Relaxed structures: C2/c SrGa4O7(100) on I-42d MgGeAs2(001)

2 cells of SrGa4O7(100) on 3 of MgGeAs2(001), with [001] along [100]; the film is strained by +4.2% and −3.2% in the plane and +0.0% along its normal. The learned potential PET-MAD placed the film on the substrate, for up to three pairs of terminations. DFT then relaxed up to 6 Å on each side of the interface, with the rest of the substrate held and the rest of the film rigid, and the same atoms of each slab alone.

The interface (48 As, 48 Ga, 24 Ge, 24 Mg, 84 O and 12 Sr atoms), relaxed in r2SCAN+rVV10:
240
Lattice="5.9442 0 0 0 17.8326 0 0 0 56" pbc="T T F"
As 3.683 4.065 7.512
As 3.683 10.009 7.512
As 3.683 15.954 7.512
Mg 5.734 3.307 8.855
Mg 5.734 9.251 8.855
Mg 5.734 15.195 8.855
Ge 3.319 5.505 9.221
Ge 3.319 11.449 9.221
Ge 3.319 17.393 9.221
As 4.549 1.358 10.295
As 4.549 7.302 10.295
As 4.549 13.246 10.295
As 1.437 4.604 10.404
As 1.437 10.548 10.404
As 1.437 16.492 10.404
Mg 2.975 2.927 11.733
Mg 2.975 8.871 11.733
Mg 2.975 14.815 11.733
Ge 0.002 0.025 11.806
Ge 0.002 5.969 11.806
Ge 0.002 11.914 11.806
As 1.339 1.486 13.161
As 4.605 4.458 13.161
As 1.339 7.43 13.161
As 4.605 10.402 13.161
As 1.339 13.374 13.161
As 4.605 16.347 13.161
Mg 2.972 0 14.545
Ge 0 2.972 14.545
Mg 2.972 5.944 14.545
Ge 0 8.916 14.545
Mg 2.972 11.888 14.545
Ge 0 14.861 14.545
As 4.458 1.633 15.929
As 1.486 4.311 15.929
As 4.458 7.577 15.929
As 1.486 10.255 15.929
As 4.458 13.521 15.929
As 1.486 16.2 15.929
Mg 0 0 17.313
Ge 2.972 2.972 17.313
Mg 0 5.944 17.313
Ge 2.972 8.916 17.313
Mg 0 11.888 17.313
Ge 2.972 14.861 17.313
As 1.633 1.486 18.697
As 4.311 4.458 18.697
As 1.633 7.43 18.697
As 4.311 10.402 18.697
As 1.633 13.374 18.697
As 4.311 16.347 18.697
Ge 2.972 0 20.081
Mg 0 2.972 20.081
Ge 2.972 5.944 20.081
Mg 0 8.916 20.081
Ge 2.972 11.888 20.081
Mg 0 14.861 20.081
As 4.458 1.339 21.464
As 1.486 4.605 21.464
As 4.458 7.283 21.464
As 1.486 10.549 21.464
As 4.458 13.228 21.464
As 1.486 16.493 21.464
Ge 0 0 22.848
Mg 2.972 2.972 22.848
Ge 0 5.944 22.848
Mg 2.972 8.916 22.848
Ge 0 11.888 22.848
Mg 2.972 14.861 22.848
As 1.404 1.427 24.152
As 4.619 4.427 24.203
As 1.301 7.477 24.215
As 4.631 16.297 24.191
As 4.506 10.47 24.262
As 1.353 13.417 24.327
Ge 0.029 2.866 25.459
Mg 3.015 6.019 25.484
Ge 5.889 8.968 25.59
Mg 3.09 17.811 25.556
Ge 5.927 14.935 25.734
Mg 2.953 11.986 25.862
As 1.63 4.164 26.683
As 4.372 7.628 26.932
As 4.753 1.423 26.992
As 1.449 16.499 27.042
As 1.149 10.41 27.132
As 4.601 13.591 27.352
Mg 5.849 5.673 27.922
As 2.778 2.485 27.986
Ge 2.858 9.203 28.345
Ge 2.792 14.968 28.314
Mg 0.821 0.646 28.841
As 1.943 6.988 28.878
Mg 5.109 10.305 29.097
Ge 4.306 3.759 29.456
As 0.997 13.611 29.461
O 5.726 17.518 30.28
O 1.379 1.78 30.636
O 5.508 9.005 30.59
Ga 0.268 15.738 30.623
O 4.431 2.296 30.729
O 3.012 4.394 30.723
Ga 0.289 7.36 30.719
O 4.812 11.538 30.698
Ga 3.196 15.192 30.721
Ga 3.093 6.284 30.842
O 1.866 10.588 30.909
O 2.441 13.467 30.933
Ga 5.769 1.159 31.394
Ga 2.709 2.699 31.42
Ga 3.115 11.792 31.355
Ga 0.183 10.491 31.51
O 4.785 6.424 31.63
O 4.755 15.255 31.736
O 1.826 16.107 31.676
O 1.706 6.949 31.918
O 5.877 1.447 33.236
O 2.907 2.658 33.243
O 0.156 10.5 33.346
O 3.175 11.66 33.255
Ga 4.862 5.9 33.467
Ga 4.834 14.813 33.542
Ga 1.858 16.26 33.522
Ga 1.863 7.371 33.686
O 5.48 4.244 33.926
O 2.501 0.011 34.141
Ga 4.634 2.665 34.082
Ga 1.888 10.602 34.134
O 5.566 13.253 34.087
Ga 1.635 1.571 34.152
O 2.553 8.939 34.215
Ga 4.824 11.623 34.16
O 3.164 15.144 34.24
O 0.191 15.954 34.242
O 3.212 6.202 34.251
O 0.188 6.953 34.332
O 4.393 1.865 35.697
O 1.422 2.479 35.697
Sr 1.42 4.969 35.696
Sr 4.395 8.292 35.696
O 4.393 10.781 35.697
O 1.422 11.396 35.697
Sr 1.42 13.885 35.696
Sr 4.395 17.209 35.696
O 3.3 4.35 37.246
O 5.746 6.201 37.216
O 2.773 7.059 37.215
O 0.332 8.912 37.245
O 3.3 13.266 37.246
O 5.746 15.117 37.216
O 2.773 15.976 37.215
O 0.332 17.828 37.245
Ga 1.034 1.646 37.263
Ga 4.005 2.7 37.262
Ga 1.034 10.562 37.263
Ga 4.005 11.616 37.262
Ga 4.054 5.873 37.875
Ga 1.082 7.388 37.875
Ga 4.054 14.79 37.875
Ga 1.082 16.304 37.875
O 2.721 1.624 38.139
O 5.693 2.721 38.137
O 2.721 10.541 38.139
O 5.693 11.638 38.137
O 4.166 6.084 39.732
O 1.194 7.176 39.731
O 4.166 15 39.732
O 1.194 16.092 39.731
Ga 2.832 1.412 39.995
Ga 5.804 2.931 39.994
Ga 2.832 10.329 39.995
Ga 5.804 11.847 39.994
O 0.611 4.452 40.626
Ga 5.853 6.102 40.608
Ga 2.88 7.158 40.608
O 3.585 8.807 40.627
O 0.611 13.369 40.626
Ga 5.853 15.019 40.608
Ga 2.88 16.074 40.608
O 3.585 17.724 40.627
O 1.139 1.743 40.652
O 4.113 2.599 40.654
O 1.139 10.659 40.652
O 4.113 11.515 40.654
Sr 5.466 0.511 42.173
Sr 2.496 3.834 42.173
O 2.494 6.323 42.174
O 5.467 6.938 42.173
Sr 5.466 9.427 42.173
Sr 2.496 12.751 42.173
O 2.494 15.239 42.174
O 5.467 15.854 42.173
O 3.848 1.743 43.692
O 0.875 2.601 43.692
O 4.424 4.458 43.69
Ga 5.191 6.057 43.704
Ga 2.22 7.209 43.702
O 1.452 8.806 43.676
O 3.848 10.659 43.692
O 0.875 11.518 43.692
O 4.424 13.375 43.69
Ga 5.191 14.974 43.704
Ga 2.22 16.125 43.702
O 1.452 17.723 43.676
Ga 2.147 1.42 44.409
Ga 5.121 2.923 44.412
Ga 2.147 10.336 44.409
Ga 5.121 11.84 44.412
O 0.962 6.063 44.557
O 3.935 7.207 44.56
O 0.962 14.979 44.557
O 3.935 16.123 44.56
O 1.972 1.22 46.228
O 4.953 3.106 46.233
O 1.972 10.136 46.228
O 4.953 12.022 46.233
Ga 1.179 5.782 46.352
Ga 4.15 7.468 46.359
Ga 1.179 14.698 46.352
Ga 4.15 16.384 46.359
O 1.806 4.266 47.017
O 1.806 13.182 47.017
O 4.762 0.056 47.064
O 5.56 6.42 47.094
O 2.588 6.82 47.098
O 4.762 8.973 47.064
O 5.56 15.337 47.094
O 2.588 15.737 47.098
Ga 4.656 1.794 47.499
Ga 1.681 2.54 47.489
Ga 4.656 10.711 47.499
Ga 1.681 11.456 47.489
Sr 4.019 4.667 47.857
Sr 1.053 8.584 47.862
Sr 4.019 13.583 47.857
Sr 1.053 17.5 47.862
O 0.283 1.933 48.497
O 3.251 2.407 48.494
O 0.283 10.849 48.497
O 3.251 11.323 48.494

The strained slab of C2/c SrGa4O7(100) alone (48 Ga, 84 O and 12 Sr atoms), relaxed in r2SCAN+rVV10:
144
Lattice="5.9442 0 0 0 17.8326 0 0 0 32" pbc="T T F"
O 5.083 0.097 7.11
O 5.083 9.013 7.11
O 2.11 4.306 7.335
O 2.11 13.222 7.335
O 1.766 1.419 7.477
O 1.768 10.335 7.476
O 4.738 2.929 7.589
Ga 5.699 7.483 7.555
O 4.739 11.844 7.589
Ga 5.699 16.399 7.555
Ga 0.006 1.623 7.734
Ga 0.007 10.538 7.734
Ga 2.957 2.727 7.764
Ga 2.958 11.643 7.764
Ga 2.711 5.747 8.062
O 4.575 6.137 8.06
O 1.478 7.166 8.091
Ga 2.711 14.663 8.062
O 4.575 15.053 8.06
O 1.478 16.082 8.091
O 0.037 1.479 9.724
O 2.999 2.739 9.735
O 0.037 10.396 9.724
O 2.998 11.655 9.735
Ga 4.788 5.747 9.9
Ga 1.643 7.524 9.938
Ga 4.788 14.664 9.9
Ga 1.643 16.44 9.938
O 2.888 6.041 10.081
O 2.887 14.957 10.081
Ga 1.723 1.659 10.518
Ga 4.702 2.612 10.479
Ga 1.723 10.575 10.517
Ga 4.702 11.528 10.479
O 5.925 7.05 10.561
O 5.925 15.967 10.561
O 5.417 4.289 10.68
O 2.444 8.888 10.717
O 5.417 13.206 10.68
O 2.444 17.805 10.717
O 4.391 1.859 12.119
O 1.42 2.474 12.118
Sr 1.418 4.963 12.118
Sr 4.393 8.287 12.118
O 4.391 10.775 12.119
O 1.42 11.39 12.118
Sr 1.418 13.88 12.118
Sr 4.393 17.203 12.118
O 5.745 6.195 13.637
O 2.772 7.054 13.637
O 5.745 15.112 13.637
O 2.772 15.97 13.637
Ga 1.032 1.64 13.684
Ga 4.003 2.694 13.684
O 3.299 4.344 13.668
O 0.33 8.906 13.666
Ga 1.032 10.556 13.684
Ga 4.003 11.611 13.684
O 3.299 13.261 13.668
O 0.33 17.822 13.666
Ga 4.053 5.867 14.297
Ga 1.08 7.382 14.296
Ga 4.053 14.784 14.297
Ga 1.08 16.298 14.296
O 2.72 1.619 14.56
O 5.691 2.715 14.559
O 2.72 10.535 14.56
O 5.691 11.632 14.559
O 4.164 6.078 16.154
O 1.193 7.17 16.153
O 4.164 14.994 16.154
O 1.193 16.086 16.153
Ga 2.83 1.407 16.416
Ga 5.802 2.925 16.416
Ga 2.83 10.323 16.416
Ga 5.802 11.841 16.416
O 0.61 4.447 17.048
Ga 5.851 6.097 17.029
Ga 2.879 7.152 17.03
O 3.583 8.802 17.048
O 0.61 13.363 17.048
Ga 5.851 15.013 17.029
Ga 2.879 16.068 17.03
O 3.583 17.718 17.048
O 1.138 1.737 17.073
O 4.112 2.593 17.076
O 1.138 10.653 17.073
O 4.112 11.509 17.076
Sr 5.464 0.505 18.594
Sr 2.494 3.828 18.594
O 2.493 6.317 18.595
O 5.466 6.932 18.595
Sr 5.464 9.421 18.594
Sr 2.494 12.745 18.594
O 2.493 15.234 18.595
O 5.466 15.848 18.595
O 3.846 1.737 20.114
O 0.873 2.595 20.113
O 4.422 4.453 20.112
Ga 5.189 6.051 20.126
Ga 2.218 7.203 20.124
O 1.451 8.8 20.098
O 3.846 10.653 20.114
O 0.873 11.512 20.113
O 4.422 13.369 20.112
Ga 5.189 14.968 20.126
Ga 2.218 16.12 20.124
O 1.451 17.717 20.098
Ga 2.146 1.414 20.831
Ga 5.119 2.918 20.834
Ga 2.146 10.33 20.831
Ga 5.119 11.834 20.834
O 0.961 6.057 20.978
O 3.933 7.201 20.981
O 0.961 14.974 20.978
O 3.933 16.117 20.981
O 1.97 1.214 22.649
O 1.97 10.13 22.649
O 4.951 3.1 22.655
O 4.951 12.016 22.655
Ga 1.177 5.776 22.773
Ga 4.149 7.462 22.781
Ga 1.177 14.693 22.773
Ga 4.149 16.378 22.781
O 1.804 4.26 23.438
O 1.804 13.177 23.438
O 4.76 0.051 23.485
O 5.558 6.414 23.516
O 2.586 6.815 23.52
O 4.76 8.967 23.485
O 5.558 15.331 23.516
O 2.586 15.731 23.52
Ga 4.654 1.789 23.921
Ga 1.679 2.534 23.91
Ga 4.654 10.705 23.921
Ga 1.679 11.451 23.91
Sr 4.017 4.661 24.279
Sr 1.051 8.578 24.283
Sr 4.017 13.577 24.279
Sr 1.051 17.494 24.283
O 0.282 1.927 24.919
O 3.249 2.401 24.916
O 0.282 10.843 24.919
O 3.249 11.318 24.916

The interface (48 As, 48 Ga, 24 Ge, 24 Mg, 84 O and 12 Sr atoms), relaxed in r2SCAN+rVV10:
240
Lattice="5.9442 0 0 0 17.8326 0 0 0 56" pbc="T T F"
As 3.683 4.065 7.094
As 3.683 10.009 7.094
As 3.683 15.954 7.094
Mg 5.734 3.307 8.438
Mg 5.734 9.251 8.438
Mg 5.734 15.195 8.438
Ge 3.319 5.505 8.804
Ge 3.319 11.449 8.804
Ge 3.319 17.393 8.804
As 4.549 1.358 9.878
As 4.549 7.302 9.878
As 4.549 13.246 9.878
As 1.437 4.604 9.987
As 1.437 10.548 9.987
As 1.437 16.492 9.987
Mg 2.975 2.927 11.315
Mg 2.975 8.871 11.315
Mg 2.975 14.815 11.315
Ge 0.002 0.025 11.389
Ge 0.002 5.969 11.389
Ge 0.002 11.914 11.389
As 1.339 1.486 12.744
As 4.605 4.458 12.744
As 1.339 7.43 12.744
As 4.605 10.402 12.744
As 1.339 13.374 12.744
As 4.605 16.347 12.744
Mg 2.972 0 14.128
Ge 0 2.972 14.128
Mg 2.972 5.944 14.128
Ge 0 8.916 14.128
Mg 2.972 11.888 14.128
Ge 0 14.861 14.128
As 4.458 1.633 15.512
As 1.486 4.311 15.512
As 4.458 7.577 15.512
As 1.486 10.255 15.512
As 4.458 13.521 15.512
As 1.486 16.2 15.512
Mg 0 0 16.895
Ge 2.972 2.972 16.895
Mg 0 5.944 16.895
Ge 2.972 8.916 16.895
Mg 0 11.888 16.895
Ge 2.972 14.861 16.895
As 1.633 1.486 18.279
As 4.311 4.458 18.279
As 1.633 7.43 18.279
As 4.311 10.402 18.279
As 1.633 13.374 18.279
As 4.311 16.347 18.279
Ge 2.972 0 19.663
Mg 0 2.972 19.663
Ge 2.972 5.944 19.663
Mg 0 8.916 19.663
Ge 2.972 11.888 19.663
Mg 0 14.861 19.663
As 4.458 1.339 21.047
As 1.486 4.605 21.047
As 4.458 7.283 21.047
As 1.486 10.549 21.047
As 4.458 13.228 21.047
As 1.486 16.493 21.047
Ge 0 0 22.431
Mg 2.972 2.972 22.431
Ge 0 5.944 22.431
Mg 2.972 8.916 22.431
Ge 0 11.888 22.431
Mg 2.972 14.861 22.431
As 1.498 1.371 23.817
As 1.182 7.499 23.85
As 4.448 10.521 23.771
As 1.425 13.324 23.809
As 4.657 16.336 23.8
As 4.801 4.328 23.957
Mg 3.032 6.007 24.877
Ge 0.136 14.896 25.147
Ge 5.7 9.11 25.224
Ge 0.231 2.698 25.377
Mg 3.043 17.709 25.353
Mg 2.785 11.807 25.466
Mg 0.018 6.117 25.927
As 4.402 13.64 26.261
As 4.082 7.736 26.38
As 2.072 4.13 26.474
As 1.175 10.211 26.767
As 1.418 16.255 26.781
As 4.828 1.221 26.87
Ge 3.235 15.014 27.882
Ge 3.372 2.715 28.017
Ge 2.323 8.391 28.046
Mg 5.783 12.266 27.955
As 1.461 5.867 28.078
As 2.349 12.774 28.607
Mg 5.483 16.906 28.566
O 4.331 3.677 29.244
Sr 4.495 6.162 29.465
As 1.847 1.612 29.567
O 5.236 12.513 29.771
O 5.499 16.934 30.614
O 3.37 1.39 30.745
O 3.46 9.925 30.73
Ga 1.066 12.72 30.749
O 5.649 7.879 30.811
Ga 1.22 3.695 30.865
Sr 4.149 14.49 30.865
O 2.683 16.46 30.924
Ga 4.226 3.052 30.979
Ga 4.293 11.458 30.961
O 0.34 5.247 31.07
O 2.864 7.042 31.112
Ga 1.087 6.918 31.514
Ga 4.038 8.429 31.513
O 0.558 14.366 31.467
Ga 1.021 16.091 31.518
Ga 3.967 17.613 31.46
O 5.789 2.647 31.825
O 2.855 3.942 31.815
O 2.955 12.581 31.828
O 0.01 11.564 31.927
O 1.162 16.498 33.331
O 4.147 17.501 33.315
O 1.172 7.293 33.375
O 4.163 8.477 33.39
Ga 2.959 13.031 33.627
Ga 5.845 2.693 33.699
Ga 2.884 4.245 33.669
Ga 0.034 11.567 33.745
O 3.628 14.747 33.842
Ga 2.866 7.387 34.219
Ga 5.851 8.387 34.238
Ga 2.845 16.339 34.18
O 4.146 3.022 34.296
O 1.195 3.878 34.277
O 3.616 5.749 34.299
Ga 5.796 17.404 34.286
O 0.567 1.196 34.442
O 0.636 10.011 34.431
O 4.324 12.058 34.441
O 1.339 12.735 34.429
Sr 2.533 1.753 35.81
Sr 5.503 5.076 35.81
O 5.504 7.566 35.81
O 2.531 8.181 35.811
Sr 2.533 10.669 35.81
Sr 5.503 13.993 35.81
O 5.504 16.482 35.81
O 2.531 17.097 35.811
O 0.912 2.986 37.329
O 3.885 3.844 37.329
O 0.912 11.902 37.329
O 3.885 12.761 37.329
O 4.414 1.134 37.359
O 1.439 5.695 37.36
Ga 2.143 7.345 37.376
Ga 5.116 8.4 37.377
O 4.414 10.05 37.359
O 1.439 14.612 37.36
Ga 2.143 16.262 37.376
Ga 5.116 17.316 37.377
Ga 5.164 2.658 37.989
Ga 2.193 4.172 37.989
Ga 5.164 11.574 37.989
Ga 2.193 13.088 37.989
O 3.831 7.324 38.251
O 0.86 8.421 38.252
O 3.831 16.241 38.251
O 0.86 17.337 38.252
O 5.277 2.87 39.845
O 2.304 3.962 39.846
O 5.277 11.786 39.845
O 2.304 12.878 39.846
Ga 3.942 7.115 40.108
Ga 0.97 8.633 40.108
Ga 3.942 16.031 40.108
Ga 0.97 17.549 40.108
O 1.723 1.238 40.74
Ga 1.019 2.888 40.722
Ga 3.991 3.943 40.722
O 4.694 5.593 40.74
O 1.723 10.154 40.74
Ga 1.019 11.804 40.722
Ga 3.991 12.859 40.722
O 4.694 14.509 40.74
O 2.252 7.447 40.768
O 5.222 8.303 40.765
O 2.252 16.363 40.768
O 5.222 17.219 40.765
Sr 3.604 0.618 42.286
O 3.606 3.108 42.287
O 0.633 3.722 42.288
Sr 0.634 6.211 42.286
Sr 3.604 9.534 42.286
O 3.606 12.024 42.287
O 0.633 12.639 42.288
Sr 0.634 15.128 42.286
O 5.566 1.184 43.714
O 2.586 5.54 43.702
O 1.959 8.246 43.742
O 5.566 10.101 43.714
O 2.586 14.456 43.702
O 1.959 17.162 43.742
Ga 0.306 2.86 43.84
Ga 0.306 11.776 43.84
Ga 3.282 3.886 43.895
Ga 3.282 12.803 43.895
O 5.006 7.305 44.329
O 5.006 16.221 44.329
Ga 3.112 7.049 44.518
Ga 3.112 15.965 44.518
Ga 0.384 8.722 44.557
Ga 0.384 17.638 44.557
O 1.97 2.827 44.701
O 1.97 11.744 44.701
O 4.954 3.827 44.77
O 4.954 12.743 44.77
O 3.216 7.014 46.369
Ga 5.076 7.055 46.391
O 0.387 8.402 46.377
O 3.216 15.931 46.369
Ga 5.076 15.971 46.391
O 0.387 17.318 46.377
Ga 2.192 2.479 46.573
Ga 2.192 11.396 46.573
O 2.884 0.848 46.69
Ga 5.134 3.865 46.672
O 2.884 9.764 46.69
Ga 5.134 12.781 46.672
O 5.73 5.571 47.089
O 5.73 14.487 47.089
O 3.407 3.732 47.176
O 3.407 12.649 47.176
O 0.632 3.011 47.347
O 0.632 11.928 47.347
Ga 2.072 8.369 47.42
Ga 2.072 17.286 47.42
Sr 1.861 5.231 48.278
Sr 1.861 14.147 48.278
O 1.85 7.428 48.854
O 1.85 16.344 48.854

The strained slab of C2/c SrGa4O7(100) alone (48 Ga, 84 O and 12 Sr atoms), relaxed in r2SCAN+rVV10:
144
Lattice="5.9442 0 0 0 17.8326 0 0 0 33.6" pbc="T T F"
O 5.552 3.586 7.262
O 5.552 12.502 7.262
Sr 4.455 5.75 7.714
Sr 4.456 14.667 7.714
O 3.44 1.183 8.181
O 5.571 7.875 8.249
O 3.44 10.1 8.181
O 5.572 16.791 8.249
Ga 4.432 2.612 8.369
Ga 4.432 11.529 8.369
O 2.8 7.278 8.472
O 2.8 16.194 8.472
Ga 1.02 3.75 8.571
Ga 1.02 12.667 8.571
Ga 4.026 8.588 8.938
Ga 4.027 17.505 8.938
O 2.93 3.85 9.003
O 0.527 5.418 9.035
O 2.93 12.767 9.003
O 0.528 14.335 9.035
Ga 1.094 7.159 9.062
Ga 1.095 16.076 9.062
O 0.027 2.439 9.485
O 0.027 11.356 9.485
O 1.241 7.633 10.849
O 4.187 8.578 10.834
O 1.242 16.549 10.849
O 4.187 17.494 10.834
Ga 2.93 4.232 10.961
Ga 2.93 13.149 10.961
Ga 5.896 2.66 11.3
Ga 5.896 11.577 11.299
O 3.641 5.811 11.5
O 3.641 14.727 11.5
O 1.294 3.876 11.729
Ga 2.915 7.451 11.688
O 1.295 12.793 11.729
Ga 2.915 16.368 11.688
O 4.182 3.118 11.752
Ga 5.83 8.499 11.772
O 4.182 12.034 11.752
Ga 5.83 17.415 11.772
O 0.496 1.209 12.188
O 0.496 10.125 12.188
Sr 2.56 1.776 13.297
Sr 5.53 5.1 13.297
O 5.532 7.589 13.298
O 2.559 8.204 13.298
Sr 2.56 10.693 13.297
Sr 5.53 14.016 13.297
O 5.532 16.506 13.298
O 2.559 17.12 13.298
O 4.441 1.157 14.846
O 0.939 3.009 14.816
O 3.912 3.868 14.816
O 1.466 5.719 14.847
O 4.441 10.074 14.846
O 0.939 11.926 14.816
O 3.912 12.784 14.816
O 1.466 14.635 14.847
Ga 2.171 7.369 14.863
Ga 5.144 8.423 14.864
Ga 2.171 16.285 14.863
Ga 5.144 17.339 14.864
Ga 5.192 2.681 15.476
Ga 2.22 4.195 15.476
Ga 5.192 11.597 15.476
Ga 2.22 13.112 15.476
O 3.858 7.348 15.738
O 0.887 8.444 15.739
O 3.858 16.264 15.738
O 0.887 17.361 15.739
O 5.304 2.893 17.332
O 2.331 3.985 17.333
O 5.304 11.809 17.332
O 2.331 12.901 17.333
Ga 3.969 7.138 17.595
Ga 0.997 8.656 17.595
Ga 3.969 16.054 17.595
Ga 0.997 17.573 17.595
O 1.75 1.261 18.228
Ga 1.046 2.911 18.209
Ga 4.018 3.966 18.209
O 4.721 5.616 18.227
O 1.75 10.178 18.228
Ga 1.046 11.827 18.209
Ga 4.018 12.883 18.209
O 4.721 14.533 18.227
O 2.279 7.47 18.255
O 5.249 8.326 18.253
O 2.279 16.386 18.255
O 5.249 17.242 18.253
Sr 3.631 0.641 19.773
O 3.633 3.131 19.774
O 0.66 3.746 19.775
Sr 0.662 6.235 19.774
Sr 3.631 9.558 19.773
O 3.633 12.047 19.774
O 0.66 12.662 19.775
Sr 0.662 15.151 19.774
O 5.594 1.208 21.201
O 2.613 5.563 21.189
O 1.986 8.269 21.229
O 5.594 10.124 21.201
O 2.613 14.479 21.189
O 1.986 17.185 21.229
Ga 0.334 2.883 21.327
Ga 0.334 11.8 21.327
Ga 3.309 3.91 21.382
Ga 3.309 12.826 21.382
O 5.033 7.328 21.816
O 5.033 16.245 21.816
Ga 3.14 7.072 22.005
Ga 0.412 8.745 22.044
Ga 3.14 15.989 22.005
Ga 0.412 17.661 22.044
O 1.998 2.851 22.188
O 1.998 11.767 22.188
O 4.981 3.85 22.257
O 4.981 12.767 22.257
O 3.244 7.038 23.856
Ga 5.104 7.078 23.878
O 0.414 8.425 23.864
O 3.244 15.954 23.856
Ga 5.104 15.995 23.878
O 0.414 17.341 23.864
Ga 2.219 2.503 24.06
Ga 2.219 11.419 24.06
O 2.911 0.871 24.177
Ga 5.161 3.888 24.159
O 2.911 9.787 24.177
Ga 5.161 12.804 24.159
O 5.758 5.594 24.576
O 5.758 14.511 24.576
O 3.435 3.756 24.663
O 3.435 12.672 24.663
O 0.66 3.035 24.834
O 0.66 11.951 24.834
Ga 2.099 8.393 24.907
Ga 2.099 17.309 24.907
Sr 1.888 5.254 25.765
Sr 1.888 14.171 25.765
O 1.877 7.451 26.341
O 1.877 16.367 26.341
